Relaxed point defects in Pt5TiSi (P4/mmm)

Each is one defect in a periodic cell, named by the atoms that it adds and removes. Nearby atoms may have rearranged, and its site needn't be the most stable one. Unless it was free, the lattice is the bulk crystal's, which may come from another functional.

One Pt vacancy (Pt39Si8Ti8), relaxed in r2SCAN:
55
Lattice="0 -7.8985 6.8275 -7.8985 0 6.8275 -15.797 -15.797 13.655" pbc="T T T"
Si -3.949 -3.949 3.414
Si 0 -3.949 3.414
Si -3.949 0 3.414
Pt -1.97 -3.952 4.882
Pt -3.952 -1.97 4.882
Pt -7.899 -7.899 6.828
Pt -3.949 -7.899 6.828
Ti -5.922 -5.922 6.828
Ti -1.951 -5.948 6.828
Pt -7.899 -3.949 6.828
Pt -3.949 -3.949 6.828
Ti -5.948 -1.951 6.828
Pt -7.899 -9.869 8.777
Pt -3.947 -9.868 8.773
Pt -9.869 -7.899 8.777
Pt -5.928 -7.899 8.777
Pt -7.899 -5.928 8.777
Pt -9.868 -3.947 8.773
Si -11.848 -11.848 10.241
Si -7.899 -11.848 10.241
Si -11.848 -7.899 10.241
Si -7.899 -7.899 10.28
Pt -9.868 -11.845 11.71
Pt -5.929 -11.845 11.71
Pt -11.845 -9.868 11.71
Pt -11.845 -5.929 11.71
Pt -7.899 -9.849 11.766
Pt -9.849 -7.899 11.766
Pt -5.948 -7.899 11.766
Pt -7.899 -5.948 11.766
Pt -11.848 -15.797 13.655
Ti -13.846 -13.846 13.655
Ti -9.875 -13.821 13.655
Pt -15.797 -11.848 13.655
Pt -11.848 -11.848 13.655
Ti -13.821 -9.875 13.655
Ti -9.849 -9.849 13.655
Pt -15.797 -17.747 15.544
Pt -17.747 -15.797 15.544
Pt -13.847 -15.797 15.544
Pt -15.797 -13.847 15.544
Pt -11.85 -17.767 15.6
Pt -11.85 -13.827 15.6
Pt -17.767 -11.85 15.6
Pt -13.827 -11.85 15.6
Si -15.797 -15.797 17.03
Pt -13.827 -19.749 18.537
Pt -15.797 -17.768 18.533
Pt -17.768 -15.797 18.533
Pt -13.826 -15.797 18.533
Pt -19.749 -13.827 18.537
Pt -15.797 -13.826 18.533
Ti -17.773 -17.773 20.483
Pt -19.744 -21.726 22.428
Pt -21.726 -19.744 22.428
